Relaxed point defects in CdS2 (P21/c)

Each is one defect in a periodic cell, named by the atoms that it adds and removes. Nearby atoms may have rearranged, and its site needn't be the most stable one. Unless it was free, the lattice is the bulk crystal's, which may come from another functional.

One S vacancy (Cd24S47, charge -2), loosely relaxed in r2SCAN+rVV10:
71
Lattice="-10.2941 -6.3114 0.0236 10.2941 -6.3114 -0.0236 -4.8031 0 11.7176" pbc="T T T"
Cd 0.028 -12.543 0.134
Cd 0.045 -6.233 0.175
S 0.453 -8.858 0.784
S -6.648 -7.011 0.848
S 0.294 -2.51 0.781
Cd 3.265 -8.433 1.008
Cd 2.84 -3.263 1.236
S -3.385 -8.917 1.424
Cd 5.394 -6.634 1.379
S 2.147 -5.708 1.528
S -8.045 -5.628 1.519
S -3.314 -2.631 1.464
Cd -4.223 -6.352 1.771
S 5.381 -3.879 2.021
S -1.665 -12.077 2.143
S -4.907 -3.82 2.054
S -1.632 -5.757 2.212
Cd -1.15 -9.566 2.836
Cd -1.176 -3.19 2.946
S 2.509 -8.831 3.721
S -0.904 -6.98 3.72
S -0.871 -0.59 3.692
S 2.485 -2.549 3.835
Cd -8.559 -6.313 4.007
Cd 1.706 -6.263 3.96
S 5.718 -6.895 4.198
S 0.99 -10.073 4.414
S -4.583 -6.953 4.362
S 0.929 -3.723 4.534
Cd -5.335 -3.16 4.631
Cd -5.319 -9.562 4.669
S 4.201 -5.754 5.035
S -2.715 -10.079 5.059
S -6.101 -5.726 5.062
S -2.73 -3.77 5.097
Cd 7.865 -6.334 5.78
Cd -2.391 -6.334 5.858
S -2.069 -8.899 6.638
S 1.304 -6.894 6.643
S -9.003 -6.893 6.705
S -2.092 -2.558 6.653
Cd 0.558 -9.455 6.944
Cd 0.535 -3.121 7.068
S -5.709 -8.882 7.268
S -5.718 -2.585 7.251
S -10.557 -5.708 7.409
S -0.241 -5.734 7.405
Cd 3.774 -6.328 7.625
Cd -6.522 -6.317 7.656
S -3.907 -12.038 8.009
S -7.261 -10.063 7.978
S -3.893 -5.729 8.028
S -7.278 -3.756 7.96
Cd -3.531 -9.482 8.827
Cd -3.565 -3.17 8.827
S 0.133 -8.912 9.546
S -3.254 -6.902 9.62
S 0.105 -2.556 9.637
S -3.275 -0.596 9.594
Cd -0.626 -6.403 9.997
Cd -10.986 -6.308 9.992
S -6.894 -6.892 10.228
S 3.385 -6.895 10.179
S -1.395 -3.811 10.334
S -1.392 -10.021 10.41
Cd -7.682 -9.449 10.591
Cd -7.736 -3.154 10.612
S 1.842 -5.669 10.823
S -5.066 -10.037 10.948
S -8.486 -5.726 10.878
S -5.134 -3.727 10.946

One S vacancy (Cd24S47, charge -4), relaxed in r2SCAN+rVV10:
71
Lattice="-10.2941 -6.3114 0.0236 10.2941 -6.3114 -0.0236 -4.8031 0 11.7176" pbc="T T T"
Cd -9.287 -5.812 0.472
S 0.347 -2.484 0.728
S 0.169 -8.726 0.815
S 3.681 -6.873 0.815
S -6.499 -7.025 0.948
Cd 2.974 -3.075 1.102
Cd 2.889 -9.335 1.169
S -3.349 -2.537 1.4
S -3.319 -8.942 1.506
S 2.151 -5.65 1.508
Cd -4.167 -6.392 1.657
Cd 6.199 -6.302 1.783
S -4.89 -3.767 2.049
S -1.575 -12.058 2.185
S -4.891 -10.115 2.155
S -1.591 -5.685 2.172
Cd -1.142 -3.058 2.867
Cd -1.149 -9.578 3.003
Cd -8.468 -6.185 3.093
S -0.905 -6.908 3.704
S 2.461 -8.871 3.761
S 2.482 -2.52 3.789
S -0.889 -0.558 3.78
Cd 1.716 -6.307 4.029
S -4.562 -6.916 4.312
S 5.723 -6.942 4.342
S 0.952 -3.754 4.438
S 0.976 -10.088 4.546
Cd -5.323 -3.264 4.639
Cd -5.375 -9.481 4.732
S -6.205 -5.782 4.884
S 4.182 -5.744 5.043
S -2.702 -3.776 5.03
S -2.762 -10.06 5.135
Cd -12.67 -6.313 5.933
Cd -2.418 -6.34 5.863
S -9.062 -6.87 6.573
S 1.306 -6.866 6.6
S -2.097 -2.609 6.63
S -2.126 -8.892 6.729
Cd 0.555 -3.042 6.966
Cd 0.526 -9.411 7.147
S -5.739 -2.597 7.168
S -5.691 -8.908 7.329
S -0.218 -5.649 7.295
Cd -6.632 -6.376 7.528
S -10.542 -5.737 7.501
Cd 3.737 -6.337 7.704
S -7.301 -10.062 7.948
S -7.239 -3.821 7.895
S -3.941 -12.116 8.035
S -3.971 -5.765 7.985
Cd -3.638 -3.233 8.789
Cd -3.556 -9.552 9.01
S 0.209 -8.817 9.59
S -3.253 -6.9 9.571
S 0.055 -2.584 9.57
S -3.381 -0.765 9.575
Cd -0.518 -6.461 9.821
S -7.011 -6.9 10.134
Cd -10.975 -6.36 10.137
S 3.515 -6.731 10.287
S -1.409 -3.877 10.259
Cd -7.752 -2.891 10.434
Cd -7.839 -9.434 10.609
S -2.088 -10.619 10.788
S -8.465 -5.582 10.817
S 1.826 -5.678 10.875
S -5.197 -3.742 10.945
S -5.334 -10.009 11.065
Cd -4.865 -6.244 11.681

One S vacancy (Cd24S47, charge -1, atomic moments summing to 0.5 μB), relaxed in r2SCAN+rVV10:
71
Lattice="-10.2941 -6.3114 0.0236 10.2941 -6.3114 -0.0236 -4.8031 0 11.7176" pbc="T T T"
Cd -10.241 -6.303 0.065
Cd 0.233 -6.244 0.162
S 0.294 -8.895 0.759
S 0.35 -2.565 0.785
S -6.642 -6.992 0.866
Cd 2.936 -9.035 1.171
Cd 2.872 -3.439 1.183
S 2.595 -6.094 1.323
S -3.344 -8.832 1.421
S -3.365 -2.531 1.428
S -8.071 -5.632 1.527
Cd -4.213 -6.265 1.748
Cd 6.191 -6.283 1.774
S -4.886 -10.086 2.067
S -1.551 -5.731 2.133
S -4.963 -3.691 2.06
S -1.512 -12.029 2.162
Cd -1.186 -9.441 2.942
Cd -1.19 -3.191 2.921
S -0.829 -6.883 3.706
S 2.493 -2.559 3.72
S -0.875 -0.618 3.723
S 2.479 -8.892 3.82
Cd 1.831 -6.275 3.793
Cd -8.555 -6.325 4.042
S -4.571 -6.914 4.317
S 5.711 -6.913 4.305
S 0.98 -3.783 4.434
S 0.923 -10.114 4.489
Cd -5.339 -9.498 4.688
Cd -5.352 -3.191 4.715
S 4.192 -5.71 5.035
S -2.739 -10.069 5.074
S -6.105 -5.732 5.064
S -2.744 -3.747 5.068
Cd -2.402 -6.317 5.831
Cd -2.406 -12.615 5.87
S 1.288 -6.903 6.573
S -2.088 -2.556 6.636
S -2.102 -8.871 6.652
S -9.016 -6.894 6.709
Cd 0.509 -9.411 7.023
Cd 0.533 -3.121 6.982
S -5.759 -8.878 7.266
S -0.23 -5.705 7.331
S -5.758 -2.555 7.295
S -10.551 -5.692 7.442
Cd 3.7 -6.318 7.63
Cd -6.561 -6.317 7.69
S -3.96 -12.042 8.014
S -7.313 -10.068 7.959
S -3.938 -5.718 7.979
S -7.313 -3.754 7.969
Cd -3.609 -9.486 8.815
Cd -3.597 -3.18 8.808
S -3.285 -6.908 9.557
S 0.089 -2.52 9.583
S -3.282 -0.605 9.577
S 0.076 -8.842 9.658
Cd -0.699 -6.324 9.859
Cd -10.984 -6.301 10.025
S -6.897 -6.894 10.246
S 3.285 -6.896 10.203
S -1.411 -3.776 10.298
S -1.468 -10.014 10.401
Cd -7.766 -9.441 10.573
Cd -7.735 -3.166 10.587
S -5.178 -10.106 10.921
S -8.483 -5.705 10.884
S 1.711 -5.714 10.899
S -5.13 -3.772 10.957

One S vacancy (Cd24S47, charge -3, atomic moments summing to 0.5 μB), relaxed in r2SCAN+rVV10:
71
Lattice="-10.2941 -6.3114 0.0236 10.2941 -6.3114 -0.0236 -4.8031 0 11.7176" pbc="T T T"
Cd -9.713 -6.041 0.09
S 0.324 -2.478 0.703
S 0.199 -8.736 0.788
S 3.707 -6.781 0.805
Cd 3.027 -9.247 1.031
Cd 2.96 -2.996 1.147
S -6.888 -6.79 1.324
S -3.277 -2.503 1.405
S -3.376 -8.852 1.509
S 2.138 -5.613 1.505
Cd -4.371 -6.371 1.715
Cd 6.3 -6.256 1.74
S -4.855 -3.708 2.023
S -1.368 -12.027 2.072
S -4.902 -10.096 2.149
S -1.63 -5.708 2.177
Cd -1.098 -3.124 2.878
Cd -1.131 -9.508 2.964
Cd -8.304 -6.317 3.536
S 2.525 -8.898 3.646
S -0.885 -6.904 3.702
S -0.709 -0.542 3.688
S 2.486 -2.638 3.845
Cd 1.743 -6.36 4.011
S 5.782 -6.927 4.277
S 1.067 -10.172 4.401
S -4.524 -6.924 4.359
S 0.932 -3.83 4.51
Cd -5.28 -3.214 4.621
Cd -5.336 -9.491 4.771
S 4.217 -5.753 4.986
S -6.089 -5.745 5.034
S -2.669 -3.781 5.017
S -2.711 -10.068 5.096
Cd -12.616 -6.323 5.85
Cd -2.364 -6.34 5.874
S -9.02 -6.891 6.579
S 1.311 -6.925 6.608
S -2.076 -2.597 6.615
S -2.081 -8.908 6.707
Cd 0.55 -3.052 7.027
Cd 0.525 -9.429 7.186
S -5.747 -2.591 7.165
S -5.705 -8.912 7.35
S -0.186 -5.674 7.337
S -10.517 -5.724 7.44
Cd -6.623 -6.374 7.626
Cd 3.76 -6.328 7.631
S -3.921 -12.108 7.946
S -7.263 -3.802 7.888
S -7.303 -10.084 7.965
S -3.958 -5.808 7.983
Cd -3.642 -3.306 8.753
Cd -3.526 -9.552 8.983
S -3.339 -0.814 9.427
S -3.257 -6.912 9.6
S 0.01 -2.483 9.649
S 0.125 -8.886 9.663
Cd -0.546 -6.486 9.835
Cd -11.004 -6.246 10.09
S -7.085 -6.883 10.186
S 3.5 -6.754 10.23
S -1.437 -3.813 10.32
Cd -7.793 -2.918 10.446
Cd -7.9 -9.408 10.631
S -2.273 -10.746 10.876
S 1.835 -5.681 10.852
S -8.555 -5.593 10.907
S -5.223 -3.75 10.9
S -5.393 -9.927 11.007
Cd -4.9 -6.24 11.715

One interstitial Cd atom (Cd25S48, charge +2), relaxed in r2SCAN+rVV10:
73
Lattice="-10.2941 -6.3114 0.0236 10.2941 -6.3114 -0.0236 -4.8031 0 11.7176" pbc="T T T"
S 0.38 -8.858 0.66
S -6.606 -6.932 0.826
S 3.655 -6.938 0.774
S 0.35 -2.579 0.76
Cd 3.049 -9.494 1.075
Cd 2.909 -3.182 1.072
S -3.559 -8.86 1.22
S -3.323 -2.523 1.385
S 2.124 -5.757 1.511
S -8.148 -5.734 1.532
Cd 6.034 -6.328 1.725
Cd -4.218 -6.19 1.74
S 8.729 -5.929 2.075
S -1.538 -5.675 2.095
S 5.317 -3.789 2.059
S -4.859 -3.702 2.115
Cd -0.099 -10.35 2.563
Cd -1.179 -3.176 2.911
Cd -2.214 -8.664 3.247
S 2.62 -8.867 3.742
S -0.799 -6.737 3.726
S 2.5 -2.65 3.707
S -0.82 -0.678 3.73
Cd -8.427 -6.478 4.112
Cd 1.893 -6.33 4.077
S -4.507 -6.925 4.315
S 5.809 -6.899 4.291
S 0.962 -3.824 4.441
S 1.207 -10.109 4.609
Cd -5.404 -9.473 4.748
Cd -5.266 -3.163 4.749
S -6.046 -5.724 5.02
S 4.276 -5.719 5.026
S -2.709 -3.768 5.064
S -2.744 -10.115 5.17
Cd -2.36 -0.128 5.885
Cd -2.414 -6.244 5.958
S 1.314 -6.938 6.64
S -2.043 -2.618 6.648
S -2.048 -8.849 6.658
S -8.968 -6.922 6.702
Cd 0.551 -3.141 6.977
Cd 0.532 -9.414 7.141
S -5.739 -8.851 7.269
S -10.51 -5.695 7.349
S -5.739 -2.567 7.275
S -0.198 -5.721 7.369
Cd 3.778 -6.334 7.614
Cd -6.537 -6.299 7.658
S -7.278 -10.102 7.863
S -3.905 -12.036 7.961
S -3.953 -5.733 8.036
S -7.277 -3.771 7.963
Cd -3.586 -9.483 8.771
Cd -3.583 -3.174 8.768
S -3.209 -0.613 9.502
S -3.259 -6.93 9.579
S 0.114 -2.572 9.58
S 0.113 -8.867 9.682
Cd -10.919 -6.353 9.908
Cd -0.649 -6.32 9.903
S 3.325 -6.936 10.146
S -6.947 -6.961 10.215
S -1.43 -10.116 10.273
S -1.426 -3.777 10.265
Cd -7.698 -9.554 10.406
Cd -7.714 -3.206 10.569
S -5.118 -10.122 10.887
S -8.489 -5.736 10.866
S 1.815 -5.72 10.881
S -5.119 -3.729 10.894
Cd -4.751 -0.108 11.575
Cd -4.802 -6.219 11.656

One interstitial Cd atom (Cd25S48, charge -2), loosely relaxed in r2SCAN+rVV10:
73
Lattice="-10.2941 -6.3114 0.0236 10.2941 -6.3114 -0.0236 -4.8031 0 11.7176" pbc="T T T"
S 0.341 -2.529 0.641
S -6.585 -6.848 0.837
S 0.315 -8.56 0.919
S 3.722 -6.882 0.887
Cd 2.906 -3.025 1.074
Cd 2.741 -9.345 1.178
S -3.269 -8.849 1.414
S -3.51 -2.484 1.354
S -8.16 -5.689 1.526
S -1.731 -5.382 1.585
Cd -4.104 -6.248 1.743
Cd 6.167 -6.235 1.765
S -4.896 -9.996 2.02
S 2.647 -5.541 2.024
S -5.001 -3.714 2.092
S -1.515 -11.949 2.155
Cd 0.347 -6.484 2.338
Cd -1.279 -3.159 2.743
Cd -1.057 -9.395 2.998
S -0.861 -0.659 3.604
S 2.457 -2.601 3.748
S 2.571 -8.915 3.875
Cd -8.551 -6.408 4.047
S -4.471 -6.923 4.267
S 5.694 -6.889 4.291
S 0.893 -3.846 4.324
S 1.094 -10.203 4.536
S -0.5 -7.276 4.496
Cd -5.309 -9.489 4.613
Cd -5.278 -3.174 4.746
Cd 1.987 -6.462 4.848
S -6.056 -5.735 4.87
S -2.7 -3.821 4.993
S -2.719 -10.082 5.079
S 4.369 -5.663 5.325
Cd -2.343 -0.035 5.693
Cd -2.352 -6.345 5.873
S -2.083 -2.596 6.543
S -9.053 -6.946 6.625
S -2.178 -8.995 6.754
Cd 0.441 -3.154 6.909
Cd 0.467 -9.351 6.961
S -5.778 -8.778 7.13
S 1.459 -6.882 7.35
S -10.554 -5.69 7.295
S -5.825 -2.467 7.254
Cd -6.562 -6.241 7.413
S 2.909 -3.689 7.537
S -0.222 -5.685 7.572
S -3.761 -12.206 7.862
S -3.926 -5.721 7.913
S -7.312 -3.764 7.909
Cd 3.985 -5.958 8.223
Cd -3.62 -3.156 8.652
Cd -3.681 -9.577 8.82
S -3.369 -6.914 9.519
S -3.201 -0.689 9.513
S -0.025 -8.893 9.618
S 0.131 -2.628 9.63
Cd -11.034 -6.373 9.829
S -7.249 -7.01 9.874
Cd -0.774 -6.341 10.042
S -5.42 -10.539 10.313
S -1.479 -3.754 10.295
S -1.539 -10.094 10.375
S 3.248 -7.153 10.389
Cd -7.721 -9.611 10.601
Cd -7.864 -3.31 10.559
S -8.683 -5.777 10.702
S -5.118 -3.655 10.748
S 1.743 -5.823 10.88
Cd -5.211 -6.35 11.257
Cd -4.796 -12.54 11.705

One interstitial Cd atom (Cd25S48, charge -4), relaxed in r2SCAN+rVV10:
73
Lattice="-10.2941 -6.3114 0.0236 10.2941 -6.3114 -0.0236 -4.8031 0 11.7176" pbc="T T T"
Cd 0.058 -12.54 0.015
Cd -0.144 -6.425 0.153
S 4.334 -7.411 0.299
S 0.245 -2.424 0.707
S 0.593 -8.923 0.768
S -6.634 -7.041 0.893
Cd 3.146 -9.502 1.15
Cd 2.804 -3.247 1.246
S -2.91 -8.718 1.327
Cd 6.399 -6.258 1.34
S -3.217 -2.728 1.448
S -8.065 -5.706 1.586
Cd -4.164 -6.586 1.767
S 1.437 -5.359 1.767
S -1.521 -12.097 2.149
S -4.75 -3.944 2.123
S 5.001 -4.194 2.175
S -1.739 -5.693 2.298
Cd 3.659 -6.302 2.434
Cd -1.16 -9.496 2.937
Cd -1.031 -3.32 2.92
S 2.827 -8.403 3.537
S -0.979 -0.785 3.655
S -1.104 -6.924 3.813
S 2.395 -2.488 3.913
Cd 1.364 -6.38 4.232
Cd -8.713 -6.302 4.163
S -4.707 -6.937 4.367
S 0.609 -10.357 4.488
S 5.892 -6.806 4.507
Cd -5.393 -9.553 4.606
Cd -5.344 -3.017 4.613
S 0.91 -3.686 4.705
S -6.187 -5.614 4.975
S -2.85 -10.004 5.111
S -2.755 -3.721 5.129
S 4.295 -5.721 5.268
Cd -2.256 -12.516 5.86
Cd -2.583 -6.267 5.879
S -2.122 -8.807 6.626
S -2.085 -2.553 6.707
Cd 0.52 -9.55 6.794
S -9.011 -6.971 6.799
S 1.292 -6.89 6.798
S -5.763 -8.815 7.231
Cd 0.525 -3.144 7.236
S -5.703 -2.573 7.231
S -0.314 -5.715 7.376
Cd -6.552 -6.222 7.538
S -10.555 -5.819 7.526
Cd 3.867 -6.303 7.707
S -7.293 -3.699 7.924
S -3.841 -12.012 8.048
S -3.969 -5.684 8.045
S -7.228 -10.008 8.089
Cd -3.569 -9.426 8.738
Cd -3.617 -3.119 8.827
S 0.137 -9.029 9.321
S -3.355 -6.886 9.618
S -3.231 -0.584 9.618
Cd -0.743 -6.344 9.83
S 0.104 -2.638 9.787
Cd -10.93 -6.413 10.041
S -6.881 -6.78 10.109
S -1.375 -10.158 10.167
S 3.405 -6.925 10.157
S -1.51 -3.805 10.365
S 1.909 -5.544 10.525
Cd -7.826 -3.152 10.566
Cd -7.522 -9.348 10.687
S -4.952 -10.054 10.923
S -8.481 -5.722 10.881
S -5.187 -3.685 10.911

One interstitial Cd atom (Cd25S48, charge +1, atomic moments summing to 0.6 μB), loosely relaxed in r2SCAN+rVV10:
73
Lattice="-10.2941 -6.3114 0.0236 10.2941 -6.3114 -0.0236 -4.8031 0 11.7176" pbc="T T T"
S 0.485 -8.867 0.572
S 3.689 -6.933 0.799
S 0.361 -2.598 0.753
S -6.603 -6.925 0.851
Cd 3.065 -9.502 1.065
Cd 2.91 -3.18 1.074
S -3.654 -8.794 1.186
S -3.325 -2.516 1.385
S 2.135 -5.766 1.513
S -8.167 -5.726 1.523
Cd 6.092 -6.293 1.734
Cd -4.204 -6.184 1.756
S 8.776 -5.991 2.035
S -1.544 -5.65 2.101
S 5.297 -3.778 2.06
S -4.856 -3.707 2.111
Cd -0.148 -10.261 2.596
Cd -1.179 -3.176 2.911
Cd -2.18 -8.735 3.215
S 2.639 -8.879 3.741
S 2.495 -2.644 3.714
S -0.814 -0.702 3.724
S -0.842 -6.678 3.763
Cd -8.447 -6.479 4.097
Cd 1.84 -6.365 4.069
S -4.49 -6.932 4.326
S 5.797 -6.893 4.29
S 0.965 -3.832 4.441
S 1.3 -10.176 4.643
Cd -5.42 -9.467 4.757
Cd -5.269 -3.167 4.75
S -6.051 -5.732 4.996
S 4.244 -5.725 5.004
S -2.721 -3.751 5.071
S -2.842 -10.102 5.246
Cd -2.404 -6.246 5.95
Cd -2.354 -0.078 5.858
S -2.051 -2.586 6.641
S -2.058 -8.845 6.693
S -8.966 -6.935 6.708
S 1.315 -6.938 6.653
Cd 0.539 -3.148 6.965
Cd 0.539 -9.434 7.1
S -5.758 -8.841 7.279
S -5.736 -2.562 7.281
S -10.508 -5.71 7.362
S -0.196 -5.725 7.39
Cd -6.532 -6.285 7.636
Cd 3.787 -6.315 7.599
S -7.291 -10.093 7.887
S -3.896 -12.052 7.964
S -3.942 -5.724 8.021
S -7.267 -3.766 7.985
Cd -3.582 -9.485 8.768
Cd -3.582 -3.174 8.769
S -3.219 -0.622 9.518
S -3.269 -6.918 9.576
S 0.105 -2.58 9.561
S 0.125 -8.876 9.656
Cd -10.924 -6.371 9.929
Cd -0.661 -6.341 9.922
S 3.324 -6.933 10.129
S -6.95 -6.946 10.202
S -1.407 -10.128 10.261
S -1.429 -3.783 10.262
Cd -7.701 -9.535 10.444
Cd -7.704 -3.199 10.58
S -5.103 -10.126 10.846
S -8.491 -5.723 10.859
S 1.816 -5.718 10.868
S -5.112 -3.761 10.899
Cd -4.76 -0.106 11.586
Cd -4.808 -6.267 11.681

One interstitial S atom (Cd24S49, charge -2), relaxed in r2SCAN+rVV10:
73
Lattice="-10.2941 -6.3114 0.0236 10.2941 -6.3114 -0.0236 -4.8031 0 11.7176" pbc="T T T"
Cd 0 -0.02 0.003
S 0.309 -8.8 0.711
S 3.7 -6.748 0.711
Cd 3.023 -9.325 0.908
S -6.536 -6.763 0.885
Cd 2.823 -3.027 1.11
S -3.398 -8.846 1.346
S -3.299 -2.47 1.291
S 2.099 -5.592 1.351
S -7.975 -5.42 1.53
S 0.637 -1.896 1.491
Cd -4.074 -6.244 1.759
Cd 6.108 -6.222 1.755
S -4.832 -3.696 1.95
S -4.981 -9.981 2.059
S -1.493 -5.69 2.088
S -1.669 -11.93 2.201
Cd -1.144 -3.122 2.721
Cd -1.232 -9.365 2.848
S 2.765 -8.333 3.288
S -0.843 -6.875 3.665
Cd -8.877 -6.588 3.702
S -1.223 -0.546 3.8
Cd 1.714 -6.102 3.995
S -7.672 -8.864 4.065
S -4.516 -6.939 4.278
S 5.76 -6.852 4.343
S 0.556 -10.441 4.51
S 0.966 -3.697 4.519
Cd -5.085 -3.186 4.564
Cd -5.244 -9.501 4.764
S -6.067 -5.66 4.835
S 2.311 -9.463 4.898
S 4.208 -5.677 5.038
S -2.578 -3.734 5.014
S -2.729 -10.035 5.057
Cd -2.394 -6.292 5.781
Cd -2.448 -12.568 5.999
S -2.151 -8.837 6.629
S 1.199 -6.994 6.587
S -9.049 -6.906 6.565
S -2.121 -2.579 6.675
Cd 0.501 -3.08 7.044
Cd 0.345 -9.501 7.126
S -5.789 -2.596 7.171
S -5.774 -8.868 7.308
S -0.246 -5.683 7.324
Cd -6.589 -6.266 7.426
S -10.534 -5.786 7.492
Cd 3.657 -6.382 7.558
S -7.317 -10.11 7.908
S -3.957 -5.798 7.858
S -7.339 -3.77 7.88
S -3.999 -12.038 8.036
Cd -3.66 -9.494 8.778
Cd -3.758 -3.274 8.816
S -3.254 -6.947 9.43
S 0.098 -2.58 9.627
S -3.296 -0.639 9.56
S 0.166 -8.858 9.657
Cd -0.687 -6.287 9.831
S -7.059 -7.002 10.005
Cd -10.985 -6.388 10.013
S 3.343 -6.915 10.135
S -1.437 -10.065 10.184
S -1.49 -3.729 10.293
Cd -7.74 -9.538 10.529
Cd -7.496 -3.301 10.52
S -8.497 -5.755 10.823
S 1.776 -5.735 10.808
S -5.098 -3.873 10.837
S -5.138 -10.1 10.946
Cd -4.895 -6.278 11.461

One interstitial S atom (Cd24S49, charge -4), loosely relaxed in r2SCAN+rVV10:
73
Lattice="-10.2941 -6.3114 0.0236 10.2941 -6.3114 -0.0236 -4.8031 0 11.7176" pbc="T T T"
Cd 10.236 -6.299 0.069
S 3.393 -6.761 0.204
S 0.316 -2.576 0.711
S 0.27 -8.86 0.906
S -6.609 -6.912 0.903
Cd 2.963 -3.174 1.016
S 2.032 -5.62 1.235
S -3.274 -2.689 1.339
Cd 2.928 -9.363 1.415
S -3.338 -8.989 1.409
S -8.159 -5.725 1.607
Cd -4.007 -6.452 1.78
Cd 6.002 -6.467 1.753
S -4.717 -4.009 2.008
S -1.469 -5.765 2.131
S 5.382 -3.844 2.069
S -1.658 -12.132 2.158
S 4.111 -7.681 2.904
Cd -1.139 -3.204 2.879
Cd -1.257 -9.523 3.022
S 2.537 -2.689 3.557
S -0.736 -6.902 3.697
S -0.978 -0.702 3.713
Cd 2.033 -6.514 3.892
S 2.138 -9.248 4.096
Cd -8.64 -6.445 4.105
S -4.607 -6.916 4.311
S 1.095 -3.984 4.272
Cd -5.262 -2.958 4.642
S 0.509 -10.378 4.687
Cd -5.44 -9.399 4.828
S 6.176 -6.58 4.77
S -6.064 -5.51 4.784
S -2.716 -3.671 5.039
S -2.831 -9.84 5.178
S 4.435 -5.591 5.297
Cd -2.448 -6.178 5.703
Cd -2.191 -12.347 6.262
S -8.686 -7.221 6.45
S 1.308 -6.955 6.605
S -1.946 -2.592 6.634
S -2.211 -8.571 6.678
Cd 0.72 -3.128 6.851
Cd 0.327 -9.354 7.175
S -0.168 -5.614 7.191
S -5.799 -2.519 7.23
Cd -6.614 -6.315 7.401
S -5.646 -8.925 7.454
Cd 3.739 -6.319 7.705
S -4.107 -5.636 7.834
S -10.778 -5.312 7.814
S -7.359 -3.735 7.874
S -7.226 -10.104 8.061
S -4.038 -11.963 8.269
Cd -3.616 -3.106 8.668
Cd -3.453 -9.448 8.922
S -3.316 -6.758 9.398
S -10.169 -8.757 9.561
Cd -0.671 -6.106 9.623
S -3.332 -0.626 9.717
S 0.064 -8.75 9.863
S -6.964 -6.941 10.083
Cd -11.032 -6.252 10.061
S 3.293 -6.934 10.216
S -1.44 -3.63 10.184
Cd -7.749 -3.25 10.497
S -1.474 -9.93 10.594
Cd -7.734 -9.506 10.572
S -5.139 -3.72 10.834
S -8.457 -5.778 10.924
S 1.742 -5.732 10.884
S -5.11 -10.051 11.026
Cd -4.876 -6.336 11.582

Cd in place of one S atom (Cd25S47, charge -2), relaxed in r2SCAN+rVV10:
72
Lattice="-10.2941 -6.3114 0.0236 10.2941 -6.3114 -0.0236 -4.8031 0 11.7176" pbc="T T T"
Cd -0.035 -6.231 0.013
Cd -10.167 -6.212 0.246
S -6.294 -7.312 0.6
S 0.461 -2.549 0.731
S 0.293 -8.778 0.783
S 3.728 -6.792 0.842
Cd 2.862 -9.16 1.092
Cd 3.045 -3.229 1.087
S -3.3 -2.471 1.397
S -3.301 -8.922 1.453
S 2.136 -5.655 1.533
Cd 6.329 -6.404 1.708
Cd -4.173 -6.29 1.664
Cd -7.855 -5.713 1.701
S -4.788 -10.189 2.139
S -1.625 -5.679 2.141
S -5.729 -4.319 2.217
S -1.509 -11.913 2.25
Cd -1.273 -3.006 2.75
Cd -1.195 -9.41 2.998
S -0.931 -6.855 3.703
S 2.471 -2.513 3.747
S -0.918 -0.53 3.777
S 2.366 -8.726 3.851
Cd 1.665 -6.231 4.119
S 5.645 -6.955 4.3
Cd -8.676 -6.286 4.3
S -4.64 -6.93 4.376
S 0.878 -3.692 4.367
Cd -5.405 -3.253 4.53
S 0.892 -9.979 4.559
Cd -5.361 -9.484 4.694
S 4.16 -5.699 5.024
S -2.772 -3.738 4.998
S -2.758 -10.039 5.118
S -6.157 -5.794 5.212
Cd -2.481 -6.286 5.834
Cd 7.774 -6.315 5.825
S -2.127 -2.557 6.579
S -2.096 -8.836 6.668
S 1.267 -6.89 6.704
S -9.035 -6.888 6.829
Cd 0.497 -3.168 6.91
Cd 0.523 -9.438 7.107
S -5.793 -2.565 7.177
S -5.751 -8.865 7.264
S -10.628 -5.708 7.435
S -0.303 -5.712 7.353
Cd 3.757 -6.293 7.619
Cd -6.505 -6.274 7.749
S -7.314 -10.045 7.935
S -3.943 -11.998 8.013
S -3.918 -5.685 8.03
S -7.296 -3.701 8.052
Cd -3.638 -3.078 8.74
Cd -3.624 -9.44 8.8
S 0.11 -2.65 9.458
S -3.281 -6.886 9.591
S -3.299 -0.561 9.587
S 0.073 -8.869 9.666
Cd -0.66 -6.346 9.905
Cd -10.94 -6.401 9.956
S -6.964 -6.914 10.223
S 3.479 -6.792 10.181
S -1.439 -3.815 10.171
S -1.494 -10.07 10.309
Cd -7.78 -9.47 10.578
Cd -7.651 -2.997 10.723
S 1.831 -5.7 10.806
S -8.458 -5.589 10.776
S -5.077 -3.724 10.906
S -5.147 -10.006 10.96
